Relaxed structures from a DFT study of these cases:
- a 2-atom Zn cluster on monolayer WSe2
- a single Zn adatom on monolayer WSe2
- a 3-atom Zn cluster on monolayer WSe2
- a 4-atom Zn cluster on monolayer WSe2
- a 5-atom Zn cluster on monolayer WSe2
- a 6-atom Zn cluster on monolayer WSe2

They can include metastable forms and reference structures, such as a clean host or a free molecule. Learned potentials proposed many of the starting structures, and made any amorphous part.

A slab (Se32W16Zn3), relaxed in rev-vdW-DF2:
51
Lattice="13.2181 0 0 6.609 11.4472 0 0 0 21.8338" pbc="T T F"
Se 1.652 0.954 1.997
Se 4.956 0.954 1.987
Se 8.262 0.954 1.989
Se 11.566 0.954 1.987
Se 3.304 3.816 1.987
Se 6.609 3.816 1.992
Se 9.914 3.815 1.992
Se 13.218 3.815 1.987
Se 4.957 6.678 1.99
Se 8.261 6.678 1.992
Se 11.566 6.677 1.989
Se 14.87 6.676 1.988
Se 6.609 9.539 1.987
Se 9.913 9.54 1.987
Se 13.217 9.54 1.987
Se 16.524 9.54 1.988
W 6.609 0 3.668
W 9.914 0 3.669
W 4.954 2.86 3.668
W 8.261 2.86 3.672
W 11.569 2.86 3.67
W 14.87 2.87 3.671
W 3.304 5.723 3.669
W 6.608 5.724 3.672
W 9.915 5.724 3.672
W 13.219 5.723 3.669
W 4.957 8.586 3.669
W 8.261 8.589 3.669
W 11.566 8.586 3.668
W 14.87 8.585 3.667
W 9.92 11.443 3.671
W 19.82 11.443 3.67
Se 1.652 0.954 5.355
Se 4.957 0.952 5.353
Se 8.261 0.952 5.352
Se 11.566 0.952 5.354
Se 3.303 3.817 5.353
Se 6.607 3.814 5.352
Se 9.916 3.814 5.352
Se 13.22 3.817 5.354
Se 4.955 6.678 5.352
Se 8.261 6.68 5.352
Se 11.567 6.679 5.352
Se 14.87 6.679 5.351
Se 6.607 9.54 5.353
Se 9.916 9.54 5.353
Se 13.219 9.539 5.35
Se 16.521 9.538 5.351
Zn 3.067 0.143 8.24
Zn 1.654 2.58 8.245
Zn 0.25 0.137 8.256

A slab (Se32W16Zn4), relaxed in r2SCAN+rVV10:
52
Lattice="13.1976 0 0 6.5988 11.4295 0 0 0 21.8" pbc="T T F"
Se 4.951 0.948 2
Se 8.246 0.948 2
Se 1.649 0.951 1.997
Se 11.546 0.951 2
Se 3.295 3.814 1.992
Se 6.602 3.812 2.002
Se 9.901 3.812 1.998
Se 13.197 3.813 1.999
Se 4.947 6.67 1.996
Se 8.254 6.67 1.998
Se 11.545 6.669 2.009
Se 14.85 6.666 2.006
Se 6.6 9.523 2
Se 9.901 9.521 2.003
Se 13.197 9.526 2.008
Se 16.497 9.524 2.002
W 0 -0.001 3.662
W 6.601 0.004 3.671
W 9.897 -0.001 3.664
W 1.65 2.858 3.658
W 4.939 2.86 3.653
W 8.257 2.851 3.661
W 11.549 2.857 3.661
W 3.305 5.71 3.666
W 6.599 5.729 3.658
W 9.892 5.712 3.67
W 13.198 5.713 3.667
W 4.95 8.571 3.663
W 8.25 8.571 3.664
W 11.546 8.575 3.673
W 14.851 8.571 3.666
W 9.895 11.426 3.662
Se 1.647 0.953 5.325
Se 4.94 0.962 5.328
Se 8.251 0.958 5.338
Se 11.55 0.952 5.326
Se 3.299 3.806 5.33
Se 6.596 3.811 5.318
Se 9.9 3.805 5.331
Se 13.199 3.807 5.326
Se 4.953 6.666 5.332
Se 8.243 6.667 5.336
Se 11.547 6.664 5.333
Se 14.85 6.665 5.33
Se 6.599 9.526 5.328
Se 9.895 9.527 5.333
Se 13.201 9.522 5.331
Se 16.5 9.524 5.33
Zn 6.52 2.162 7.927
Zn 7.96 4.333 8.031
Zn 5.36 4.496 8.024
Zn 12.526 11.036 8.167

A slab (Se32W16Zn4), relaxed in r2SCAN+rVV10:
52
Lattice="13.1976 0 0 6.5988 11.4295 0 0 0 21.8" pbc="T T F"
Se 4.949 0.948 1.998
Se 8.248 0.948 1.997
Se 1.649 0.952 2.002
Se 11.55 0.953 2.003
Se 3.295 3.811 1.998
Se 6.598 3.811 1.99
Se 9.904 3.811 1.998
Se 13.198 3.81 2.003
Se 4.946 6.67 1.998
Se 8.251 6.67 1.998
Se 11.549 6.669 2.006
Se 14.847 6.668 2.006
Se 6.599 9.526 2.003
Se 9.9 9.523 2.003
Se 13.197 9.524 2.007
Se 16.497 9.523 2.002
W 0 0 3.667
W 3.298 -0.001 3.664
W 6.598 0.002 3.667
W 9.899 -0.001 3.664
W 1.649 2.857 3.666
W 4.945 2.855 3.655
W 8.251 2.855 3.653
W 11.548 2.856 3.666
W 3.301 5.713 3.666
W 6.598 5.718 3.656
W 9.896 5.713 3.666
W 13.197 5.713 3.669
W 4.948 8.572 3.666
W 8.248 8.573 3.665
W 11.546 8.572 3.671
W 14.848 8.572 3.669
Se 1.651 0.952 5.33
Se 4.949 0.957 5.33
Se 8.25 0.957 5.329
Se 11.547 0.952 5.33
Se 3.303 3.808 5.33
Se 6.6 3.809 5.298
Se 9.894 3.808 5.33
Se 13.199 3.809 5.332
Se 4.952 6.665 5.331
Se 8.246 6.666 5.33
Se 11.546 6.665 5.332
Se 14.849 6.666 5.332
Se 6.599 9.524 5.33
Se 9.896 9.526 5.332
Se 13.199 9.527 5.333
Se 16.498 9.527 5.332
Zn 6.61 2.327 8.375
Zn 7.902 4.55 8.391
Zn 5.331 4.556 8.381
Zn 6.611 3.803 10.551

A slab (Se32W16Zn4), relaxed in r2SCAN+rVV10:
52
Lattice="13.1976 0 0 6.5988 11.4295 0 0 0 21.8" pbc="T T F"
Se 8.248 0.948 1.992
Se 11.55 0.949 1.997
Se 1.65 0.953 2.006
Se 4.946 0.952 2.002
Se 3.299 3.81 2.004
Se 6.596 3.81 1.997
Se 9.901 3.81 1.997
Se 13.202 3.811 1.997
Se 4.95 6.668 2
Se 8.248 6.67 1.996
Se 11.553 6.669 1.994
Se 14.849 6.667 2.005
Se 6.599 9.526 2.004
Se 9.898 9.527 2.003
Se 13.198 9.525 2.003
Se 16.5 9.525 2.005
W 3.298 -0.001 3.67
W 6.597 0.001 3.664
W 9.896 0.005 3.662
W 13.194 0.001 3.669
W 8.244 2.849 3.651
W 4.945 2.855 3.667
W 11.556 2.852 3.658
W 14.844 2.857 3.668
W 3.302 5.713 3.668
W 6.598 5.714 3.661
W 9.9 5.721 3.653
W 13.193 5.711 3.662
W 4.951 8.569 3.667
W 8.247 8.574 3.666
W 11.545 8.571 3.664
W 14.846 8.572 3.667
Se 1.649 0.953 5.334
Se 4.95 0.952 5.331
Se 8.247 0.958 5.329
Se 11.546 0.959 5.333
Se 3.299 3.81 5.333
Se 6.603 3.805 5.327
Se 9.896 3.811 5.318
Se 13.193 3.807 5.334
Se 4.958 6.664 5.334
Se 8.255 6.666 5.328
Se 11.544 6.667 5.329
Se 14.847 6.666 5.329
Se 6.599 9.525 5.333
Se 9.899 9.524 5.332
Se 13.197 9.526 5.328
Se 16.498 9.527 5.329
Zn 8.49 3.11 7.981
Zn 9.762 5.409 7.972
Zn 11.233 3.113 8.136
Zn 6.96 5.408 8.147

A slab (Se32W16Zn4), relaxed in r2SCAN+rVV10:
52
Lattice="13.1976 0 0 6.5988 11.4295 0 0 0 21.8" pbc="T T F"
Se 8.246 0.95 1.999
Se 1.65 0.952 1.996
Se 4.951 0.951 1.998
Se 11.546 0.952 1.997
Se 3.296 3.814 1.99
Se 6.602 3.811 2.001
Se 9.899 3.813 1.998
Se 13.196 3.813 1.997
Se 4.947 6.668 1.994
Se 8.253 6.668 1.997
Se 11.545 6.668 2.009
Se 14.848 6.666 2.003
Se 6.601 9.522 1.997
Se 9.901 9.522 2
Se 13.196 9.525 2.006
Se 16.496 9.525 1.999
W 0 -0.001 3.661
W 6.6 0.003 3.672
W 9.898 0 3.664
W 4.939 2.861 3.654
W 8.257 2.852 3.662
W 11.549 2.857 3.661
W 14.847 2.859 3.659
W 3.304 5.711 3.666
W 6.6 5.727 3.66
W 9.892 5.712 3.672
W 13.198 5.713 3.669
W 4.949 8.571 3.662
W 8.251 8.571 3.664
W 11.546 8.574 3.673
W 14.851 8.57 3.666
W 9.896 11.427 3.662
Se 1.647 0.954 5.325
Se 4.942 0.965 5.328
Se 8.252 0.957 5.338
Se 11.55 0.952 5.328
Se 3.299 3.806 5.33
Se 6.596 3.808 5.324
Se 9.897 3.804 5.334
Se 13.198 3.806 5.329
Se 4.954 6.665 5.333
Se 8.243 6.667 5.336
Se 11.546 6.665 5.337
Se 14.851 6.664 5.334
Se 6.599 9.525 5.328
Se 9.896 9.529 5.336
Se 13.201 9.524 5.332
Se 16.501 9.525 5.33
Zn 6.527 2.188 7.962
Zn 7.951 4.37 8.042
Zn 5.352 4.513 8.042
Zn 12.594 11.06 8.198

A slab (Se32W16Zn4), relaxed in r2SCAN+rVV10:
52
Lattice="13.1976 0 0 6.5988 11.4295 0 0 0 21.8" pbc="T T F"
Se 8.248 0.947 1.992
Se 11.55 0.949 1.996
Se 1.649 0.953 2.003
Se 4.947 0.953 2.001
Se 3.298 3.809 2.003
Se 6.595 3.81 1.996
Se 9.901 3.808 1.995
Se 13.201 3.81 1.996
Se 4.949 6.667 1.999
Se 8.246 6.67 1.996
Se 11.552 6.67 1.993
Se 14.848 6.666 2.003
Se 6.598 9.526 2.003
Se 9.896 9.526 2.001
Se 13.197 9.525 2.001
Se 16.498 9.524 2.003
W 3.299 0 3.668
W 6.598 0.002 3.664
W 9.899 0.004 3.662
W 13.197 0.002 3.668
W 4.947 2.856 3.667
W 8.246 2.85 3.651
W 11.558 2.853 3.659
W 14.846 2.858 3.668
W 3.303 5.714 3.668
W 6.598 5.715 3.662
W 9.902 5.722 3.652
W 13.195 5.712 3.663
W 4.952 8.57 3.668
W 8.249 8.575 3.667
W 11.546 8.572 3.664
W 14.847 8.573 3.667
Se 1.649 0.953 5.335
Se 4.949 0.952 5.333
Se 8.247 0.957 5.329
Se 11.547 0.957 5.335
Se 3.298 3.809 5.335
Se 6.604 3.806 5.33
Se 9.895 3.811 5.318
Se 13.193 3.808 5.335
Se 4.954 6.664 5.335
Se 8.253 6.665 5.331
Se 11.543 6.666 5.33
Se 14.845 6.666 5.33
Se 6.598 9.525 5.335
Se 9.899 9.525 5.333
Se 13.197 9.525 5.33
Se 16.497 9.527 5.33
Zn 8.477 3.123 8.002
Zn 9.765 5.397 7.994
Zn 11.21 3.081 8.159
Zn 6.948 5.467 8.168

A slab (Se32W16Zn4), relaxed in r2SCAN+rVV10:
52
Lattice="13.1976 0 0 6.5988 11.4295 0 0 0 21.8" pbc="T T F"
Se 1.651 0.953 2.005
Se 4.949 0.953 2.005
Se 8.247 0.955 1.998
Se 11.55 0.955 1.998
Se 3.3 3.81 2.005
Se 6.599 3.81 2.003
Se 9.898 3.811 2.002
Se 13.198 3.81 2.003
Se 4.95 6.664 1.998
Se 8.249 6.667 2.002
Se 11.548 6.667 2.002
Se 14.847 6.663 1.998
Se 6.602 9.526 1.998
Se 9.899 9.526 2.003
Se 13.194 9.526 1.998
Se 16.498 9.525 1.992
W 9.897 0.004 3.657
W 4.949 2.858 3.668
W 8.248 2.858 3.665
W 11.547 2.858 3.665
W 14.846 2.857 3.668
W 6.599 5.714 3.666
W 9.898 5.714 3.666
W 13.196 5.714 3.666
W 16.497 5.717 3.666
W 4.952 8.569 3.656
W 8.248 8.571 3.665
W 11.547 8.571 3.665
W 14.842 8.569 3.656
W 9.897 11.428 3.669
W 13.199 11.428 3.666
W 19.794 11.428 3.665
Se 1.647 0.952 5.331
Se 4.952 0.952 5.331
Se 8.252 0.952 5.331
Se 11.545 0.952 5.33
Se 3.3 3.812 5.331
Se 6.6 3.81 5.332
Se 9.898 3.81 5.33
Se 13.197 3.81 5.331
Se 4.95 6.671 5.331
Se 8.249 6.668 5.33
Se 11.548 6.668 5.33
Se 14.847 6.671 5.33
Se 6.597 9.522 5.33
Se 9.898 9.523 5.331
Se 13.201 9.522 5.33
Se 16.497 9.524 5.301
Zn 15.184 8.785 8.365
Zn 17.775 8.775 8.367
Zn 16.49 11.023 8.357
Zn 16.48 9.535 10.536

A slab (Se32W16Zn4), relaxed in r2SCAN+rVV10:
52
Lattice="13.1976 0 0 6.5988 11.4295 0 0 0 21.8" pbc="T T F"
Se 8.248 0.948 1.996
Se 1.649 0.952 1.998
Se 4.949 0.952 2
Se 11.547 0.952 1.998
Se 3.299 3.811 2.001
Se 6.597 3.81 1.994
Se 9.901 3.812 1.995
Se 13.197 3.812 2
Se 4.946 6.668 1.999
Se 8.25 6.668 1.998
Se 11.549 6.668 2.005
Se 14.849 6.666 2.006
Se 6.599 9.524 1.998
Se 9.899 9.524 2.001
Se 13.198 9.525 2.005
Se 16.495 9.524 2
W -0.001 0 3.663
W 3.297 0 3.664
W 6.599 0.002 3.668
W 9.898 0 3.663
W 4.947 2.856 3.664
W 8.254 2.854 3.655
W 11.548 2.857 3.663
W 14.845 2.856 3.662
W 3.302 5.714 3.67
W 6.599 5.719 3.66
W 9.896 5.713 3.666
W 13.198 5.713 3.669
W 8.248 8.572 3.664
W 11.547 8.573 3.669
W 14.849 8.572 3.669
W 18.146 8.574 3.662
Se 1.647 0.952 5.329
Se 4.948 0.953 5.333
Se 8.251 0.956 5.332
Se 11.548 0.952 5.328
Se 3.298 3.807 5.333
Se 6.607 3.809 5.307
Se 9.896 3.808 5.33
Se 13.197 3.807 5.33
Se 4.952 6.669 5.333
Se 8.247 6.667 5.332
Se 11.546 6.666 5.332
Se 14.848 6.667 5.335
Se 6.598 9.526 5.329
Se 9.896 9.525 5.331
Se 13.198 9.526 5.333
Se 16.499 9.527 5.331
Zn 4.963 4.647 8.153
Zn 6.18 2.375 8.353
Zn 7.514 4.584 8.564
Zn 5.875 3.879 10.505

A slab (Se32W16Zn4), relaxed in PBEsol:
52
Lattice="13.0828 0 0 6.5414 11.33 0 0 0 21.6103" pbc="T T F"
Se 3.268 3.781 1.949
Se 1.634 0.943 1.955
Se 4.911 0.943 1.96
Se 8.171 0.942 1.96
Se 11.447 0.943 1.957
Se 6.544 3.776 1.962
Se 9.812 3.78 1.957
Se 13.081 3.782 1.957
Se 4.902 6.611 1.95
Se 8.185 6.611 1.953
Se 11.445 6.609 1.972
Se 14.718 6.607 1.965
Se 6.543 9.441 1.957
Se 9.817 9.439 1.96
Se 13.082 9.442 1.97
Se 16.352 9.441 1.959
W -0.001 -0.001 3.63
W 6.542 0.003 3.644
W 9.81 0.001 3.63
W 1.635 2.834 3.624
W 4.894 2.836 3.623
W 8.187 2.827 3.63
W 11.448 2.832 3.628
W 3.278 5.66 3.634
W 6.542 5.681 3.622
W 9.804 5.661 3.641
W 13.083 5.662 3.639
W 4.907 8.495 3.628
W 8.179 8.496 3.629
W 11.445 8.499 3.643
W 14.722 8.496 3.635
W 9.811 11.329 3.628
Se 1.634 0.946 5.299
Se 11.448 0.944 5.302
Se 4.897 0.957 5.31
Se 8.18 0.95 5.319
Se 3.271 3.773 5.31
Se 6.539 3.778 5.292
Se 9.81 3.77 5.314
Se 13.084 3.77 5.304
Se 4.913 6.604 5.31
Se 8.168 6.607 5.314
Se 11.444 6.606 5.313
Se 14.724 6.606 5.309
Se 6.542 9.441 5.302
Se 9.807 9.447 5.311
Se 13.086 9.44 5.31
Se 16.36 9.443 5.305
Zn 6.508 2.238 7.823
Zn 7.885 4.447 7.849
Zn 5.289 4.539 7.861
Zn 12.644 11.001 7.994

A slab (Se32W16Zn4), relaxed in rev-vdW-DF2:
52
Lattice="13.2181 0 0 6.609 11.4472 0 0 0 21.8338" pbc="T T F"
Se 1.653 0.953 1.986
Se 4.959 0.952 1.989
Se 8.259 0.952 1.989
Se 11.565 0.954 1.987
Se 3.302 3.819 1.984
Se 6.611 3.818 1.993
Se 9.913 3.818 1.989
Se 13.217 3.818 1.988
Se 4.955 6.677 1.985
Se 8.265 6.677 1.987
Se 11.564 6.677 1.996
Se 14.871 6.675 1.993
Se 6.61 9.539 1.986
Se 9.917 9.538 1.988
Se 13.217 9.54 1.995
Se 16.521 9.54 1.987
W 0 0 3.667
W 6.61 0.003 3.677
W 9.914 0 3.669
W 4.95 2.862 3.665
W 8.267 2.858 3.671
W 11.567 2.861 3.667
W 14.869 2.862 3.666
W 3.308 5.721 3.673
W 6.609 5.734 3.668
W 9.909 5.721 3.676
W 13.218 5.722 3.674
W 4.956 8.586 3.666
W 8.263 8.586 3.667
W 11.564 8.586 3.676
W 14.873 8.584 3.671
W 9.912 11.445 3.668
Se 1.651 0.954 5.348
Se 11.567 0.953 5.349
Se 6.606 3.815 5.346
Se 6.609 9.54 5.348
Se 4.951 0.961 5.352
Se 8.265 0.956 5.357
Se 3.303 3.811 5.352
Se 9.915 3.81 5.355
Se 13.219 3.813 5.352
Se 4.96 6.68 5.353
Se 8.258 6.68 5.355
Se 11.565 6.676 5.358
Se 14.873 6.676 5.355
Se 9.911 9.542 5.355
Se 13.221 9.537 5.352
Se 16.525 9.54 5.352
Zn 6.564 2.187 8.09
Zn 8.003 4.523 8.231
Zn 5.249 4.586 8.225
Zn 12.542 10.932 8.533

A slab (Se32W16Zn4), relaxed in PBEsol:
52
Lattice="13.0828 0 0 6.5414 11.33 0 0 0 21.6103" pbc="T T F"
Se 1.632 0.943 1.966
Se 4.909 0.944 1.966
Se 8.172 0.946 1.958
Se 11.452 0.946 1.958
Se 3.271 3.779 1.967
Se 6.541 3.776 1.961
Se 9.812 3.776 1.959
Se 13.083 3.776 1.961
Se 4.905 6.605 1.957
Se 8.177 6.61 1.958
Se 11.447 6.61 1.958
Se 14.72 6.607 1.958
Se 6.545 9.445 1.958
Se 9.812 9.441 1.96
Se 13.081 9.444 1.959
Se 16.352 9.441 1.952
W 9.812 0.007 3.623
W 4.907 2.833 3.637
W 8.178 2.834 3.632
W 11.447 2.834 3.632
W 14.717 2.833 3.637
W 6.543 5.665 3.631
W 9.812 5.665 3.63
W 13.081 5.665 3.63
W 16.353 5.67 3.637
W 4.912 8.494 3.624
W 8.177 8.496 3.632
W 11.447 8.496 3.632
W 14.712 8.494 3.626
W 9.812 11.328 3.635
W 13.087 11.328 3.637
W 19.62 11.328 3.638
Se 1.636 0.943 5.308
Se 4.906 0.943 5.308
Se 8.184 0.945 5.311
Se 11.44 0.945 5.312
Se 3.271 3.778 5.308
Se 6.544 3.779 5.307
Se 9.812 3.78 5.305
Se 13.08 3.779 5.307
Se 4.911 6.614 5.311
Se 8.179 6.607 5.305
Se 11.445 6.607 5.304
Se 14.713 6.612 5.312
Se 6.539 9.435 5.312
Se 9.812 9.44 5.306
Se 13.084 9.436 5.312
Se 16.355 9.443 5.277
Zn 15.044 8.702 8.103
Zn 17.648 8.693 8.11
Zn 16.355 10.952 8.1
Zn 16.343 9.455 10.285

A slab (Se32W16Zn4), relaxed in rev-vdW-DF2:
52
Lattice="13.2181 0 0 6.609 11.4472 0 0 0 21.8338" pbc="T T F"
Se 1.652 0.954 1.992
Se 4.957 0.954 1.992
Se 8.26 0.954 1.988
Se 11.567 0.954 1.988
Se 3.304 3.816 1.992
Se 6.608 3.815 1.99
Se 9.914 3.816 1.989
Se 13.219 3.815 1.99
Se 4.957 6.677 1.988
Se 8.262 6.678 1.988
Se 11.565 6.678 1.988
Se 14.871 6.677 1.988
Se 6.61 9.54 1.988
Se 9.913 9.54 1.99
Se 13.218 9.54 1.988
Se 16.522 9.539 1.989
W -0.002 -0.001 3.671
W 3.305 -0.001 3.672
W 6.611 -0.001 3.671
W 9.914 0.005 3.668
W 1.651 2.862 3.673
W 4.958 2.862 3.673
W 8.262 2.863 3.669
W 11.566 2.863 3.669
W 3.304 5.725 3.671
W 6.61 5.723 3.669
W 9.914 5.724 3.669
W 13.217 5.723 3.669
W 4.961 8.583 3.668
W 8.262 8.585 3.67
W 11.565 8.585 3.669
W 14.866 8.583 3.669
Se 16.523 9.54 5.338
Se 1.652 0.953 5.353
Se 4.958 0.953 5.353
Se 8.262 0.956 5.353
Se 11.565 0.956 5.353
Se 3.304 3.817 5.353
Se 6.611 3.817 5.352
Se 9.914 3.817 5.351
Se 13.216 3.817 5.352
Se 4.959 6.677 5.353
Se 8.262 6.677 5.351
Se 11.565 6.677 5.351
Se 14.868 6.676 5.353
Se 6.61 9.537 5.354
Se 9.914 9.538 5.352
Se 13.216 9.538 5.354
Zn 15.154 8.76 8.445
Zn 16.526 11.121 8.445
Zn 17.886 8.752 8.452
Zn 16.517 9.548 10.748

A slab (Se32W16Zn5), relaxed in r2SCAN+rVV10:
53
Lattice="13.1976 0 0 6.5988 11.4295 0 0 0 21.8" pbc="T T F"
Se 1.639 0.957 1.987
Se 4.953 0.956 1.99
Se 8.254 0.958 1.997
Se 11.546 0.955 2.006
Se 3.298 3.814 1.997
Se 6.604 3.814 2.004
Se 9.897 3.812 2.014
Se 13.197 3.812 2.007
Se 4.951 6.665 2.01
Se 8.248 6.66 2.005
Se 11.547 6.662 1.999
Se 14.85 6.664 2.005
Se 6.592 9.522 1.996
Se 9.897 9.52 1.991
Se 13.201 9.522 1.992
Se 16.5 9.524 2.004
W 3.288 0.006 3.636
W 6.607 0 3.652
W 9.894 0 3.667
W 1.654 2.857 3.662
W 4.947 2.865 3.658
W 8.244 2.853 3.672
W 11.549 2.858 3.674
W 3.299 5.71 3.67
W 6.601 5.713 3.673
W 9.901 5.721 3.674
W 13.195 5.718 3.669
W 4.95 8.573 3.669
W 8.239 8.57 3.658
W 11.551 8.566 3.654
W 14.849 8.571 3.663
W 6.6 11.425 3.661
Se 1.658 0.947 5.324
Se 4.946 0.944 5.311
Se 8.241 0.945 5.337
Se 11.549 0.949 5.33
Se 3.304 3.803 5.335
Se 6.591 3.805 5.338
Se 9.896 3.811 5.335
Se 13.204 3.811 5.331
Se 4.949 6.667 5.335
Se 8.249 6.675 5.337
Se 11.551 6.68 5.338
Se 14.848 6.67 5.332
Se 6.605 9.524 5.333
Se 9.901 9.532 5.311
Se 13.197 9.528 5.327
Se 16.495 9.524 5.332
Zn 3.164 0.086 7.919
Zn 12.593 11.421 8.008
Zn 4.673 2.216 8.144
Zn 11.109 9.047 8.051
Zn 8.524 9.218 8.118

A slab (Se32W16Zn5), relaxed in r2SCAN+rVV10:
53
Lattice="13.1976 0 0 6.5988 11.4295 0 0 0 21.8" pbc="T T F"
Se 4.95 0.948 1.999
Se 1.646 0.953 1.995
Se 8.25 0.951 1.993
Se 11.547 0.952 1.999
Se 3.293 3.813 1.99
Se 6.603 3.812 1.998
Se 9.904 3.814 1.999
Se 13.199 3.814 2.005
Se 4.947 6.668 1.997
Se 8.253 6.669 2.003
Se 11.546 6.669 2.014
Se 14.847 6.666 2.006
Se 6.602 9.521 2.002
Se 9.899 9.519 2.003
Se 13.197 9.521 2.001
Se 16.497 9.524 2.001
W 4.938 2.864 3.648
W -0.001 0 3.661
W 9.895 0.001 3.662
W 1.654 2.856 3.664
W 8.258 2.853 3.657
W 11.548 2.856 3.663
W 3.301 5.71 3.664
W 6.597 5.723 3.661
W 9.892 5.712 3.672
W 13.199 5.715 3.673
W 4.948 8.57 3.663
W 8.25 8.57 3.67
W 11.548 8.579 3.674
W 14.848 8.572 3.665
W 9.888 11.425 3.66
W 13.205 11.425 3.661
Se 1.65 0.952 5.328
Se 4.948 0.96 5.316
Se 8.248 0.956 5.332
Se 11.548 0.95 5.327
Se 3.305 3.805 5.336
Se 6.595 3.805 5.316
Se 9.897 3.803 5.331
Se 13.2 3.805 5.331
Se 4.95 6.665 5.329
Se 8.242 6.665 5.339
Se 11.546 6.669 5.336
Se 14.853 6.667 5.332
Se 6.597 9.526 5.329
Se 9.897 9.532 5.339
Se 13.202 9.531 5.335
Se 16.499 9.527 5.328
Zn 5.791 2.359 8.024
Zn 3.463 1.155 8.068
Zn 8.073 3.615 8.063
Zn 5.813 4.979 8.085
Zn 12.301 11.184 8.075

A slab (Se32W16Zn5), relaxed in r2SCAN+rVV10:
53
Lattice="13.1976 0 0 6.5988 11.4295 0 0 0 21.8" pbc="T T F"
Se 1.652 0.952 2.002
Se 4.948 0.951 2.002
Se 8.247 0.955 2.007
Se 11.55 0.955 2.006
Se 3.301 3.81 1.999
Se 6.601 3.808 2.002
Se 9.898 3.811 2.008
Se 13.196 3.808 2.001
Se 4.95 6.666 1.998
Se 8.252 6.662 2.002
Se 11.546 6.663 2.003
Se 14.848 6.667 1.998
Se 6.596 9.529 1.994
Se 9.899 9.532 1.989
Se 13.2 9.529 1.997
Se 16.497 9.527 2
W 8.246 8.577 3.65
W 3.299 0.001 3.668
W 9.897 -0.001 3.667
W 1.65 2.859 3.662
W 4.947 2.858 3.663
W 8.246 2.858 3.671
W 11.55 2.858 3.668
W 3.299 5.715 3.663
W 6.594 5.712 3.663
W 9.898 5.712 3.674
W 13.201 5.711 3.663
W 4.949 8.571 3.661
W 11.548 8.575 3.653
W 14.847 8.57 3.661
W 6.6 11.426 3.667
W 13.194 11.428 3.668
Se 8.248 0.95 5.334
Se 1.649 0.955 5.333
Se 4.949 0.954 5.335
Se 11.55 0.95 5.332
Se 3.299 3.811 5.329
Se 6.594 3.811 5.333
Se 9.9 3.808 5.338
Se 13.203 3.811 5.332
Se 4.947 6.668 5.327
Se 8.241 6.675 5.329
Se 11.556 6.674 5.331
Se 14.849 6.668 5.327
Se 6.602 9.521 5.329
Se 9.898 9.516 5.308
Se 13.196 9.521 5.329
Se 16.498 9.522 5.327
Zn 9.818 5.775 7.937
Zn 8.692 10.521 8.319
Zn 11.24 10.495 8.288
Zn 9.953 8.262 8.509
Zn 9.986 9.921 10.528

A slab (Se32W16Zn5), relaxed in r2SCAN+rVV10:
53
Lattice="13.1976 0 0 6.5988 11.4295 0 0 0 21.8" pbc="T T F"
Se 1.651 0.953 2.003
Se 4.948 0.954 2.003
Se 8.244 0.954 1.992
Se 11.553 0.952 1.988
Se 3.299 3.811 2.009
Se 6.598 3.809 2.001
Se 9.898 3.814 1.995
Se 13.203 3.813 1.999
Se 4.949 6.667 2.006
Se 8.251 6.667 2.001
Se 11.55 6.667 2.002
Se 14.849 6.665 2.003
Se 6.599 9.522 2.002
Se 9.898 9.524 2.003
Se 13.196 9.524 2.001
Se 16.498 9.522 2
W 9.894 0.007 3.649
W 6.599 0 3.663
W 4.95 2.857 3.669
W 8.25 2.855 3.661
W 11.548 2.86 3.654
W 14.844 2.856 3.669
W 6.603 5.712 3.663
W 9.899 5.715 3.664
W 13.197 5.714 3.667
W 16.495 5.716 3.673
W 4.95 8.573 3.669
W 8.248 8.571 3.666
W 11.547 8.571 3.666
W 14.843 8.569 3.663
W 6.599 11.427 3.662
W 9.898 11.427 3.666
Se 1.647 0.95 5.333
Se 4.951 0.951 5.33
Se 8.252 0.953 5.329
Se 11.543 0.956 5.305
Se 3.299 3.808 5.335
Se 6.605 3.807 5.329
Se 9.901 3.806 5.328
Se 13.192 3.807 5.333
Se 4.954 6.665 5.329
Se 8.252 6.666 5.33
Se 11.548 6.667 5.331
Se 14.846 6.67 5.336
Se 6.6 9.526 5.337
Se 9.898 9.523 5.331
Se 13.197 9.526 5.329
Se 16.49 9.537 5.322
Zn 17.146 7.983 8.072
Zn 12.996 0.952 8.362
Zn 10.502 1.512 8.422
Zn 17.851 10.461 8.386
Zn 11.628 0.433 10.551

A slab (Se32W16Zn5), relaxed in r2SCAN+rVV10:
53
Lattice="13.1976 0 0 6.5988 11.4295 0 0 0 21.8" pbc="T T F"
Se 1.645 0.95 2.003
Se 4.949 0.95 1.998
Se 8.25 0.945 1.998
Se 11.546 0.949 2.004
Se 3.297 3.811 1.998
Se 6.595 3.808 1.989
Se 9.901 3.804 1.997
Se 13.199 3.808 1.992
Se 4.944 6.673 1.998
Se 8.245 6.672 1.997
Se 11.558 6.673 1.989
Se 14.85 6.67 2.003
Se 6.595 9.525 2.004
Se 9.897 9.527 1.992
Se 13.201 9.525 2.003
Se 16.5 9.526 2.015
W 9.909 5.721 3.646
W 6.599 0.001 3.667
W 9.897 0.007 3.676
W 8.242 2.849 3.657
W 4.946 2.856 3.659
W 11.559 2.856 3.664
W 14.845 2.86 3.662
W 3.301 5.715 3.667
W 6.588 5.714 3.657
W 13.198 5.708 3.661
W 4.955 8.567 3.676
W 8.253 8.582 3.664
W 11.543 8.576 3.661
W 14.846 8.571 3.673
W 9.899 11.426 3.662
W 19.794 11.428 3.671
Se 1.652 0.954 5.329
Se 4.946 0.953 5.329
Se 8.245 0.96 5.339
Se 11.549 0.959 5.342
Se 3.298 3.807 5.329
Se 6.599 3.81 5.322
Se 9.895 3.817 5.315
Se 13.195 3.812 5.336
Se 4.954 6.661 5.339
Se 8.253 6.66 5.315
Se 11.544 6.665 5.329
Se 14.845 6.663 5.333
Se 6.605 9.522 5.342
Se 9.899 9.521 5.336
Se 13.193 9.525 5.333
Se 16.498 9.525 5.339
Zn 8.192 4.73 7.897
Zn 11.085 4.815 7.954
Zn 9.712 7.193 7.954
Zn 9.737 2.655 8.166
Zn 7.168 7.106 8.166
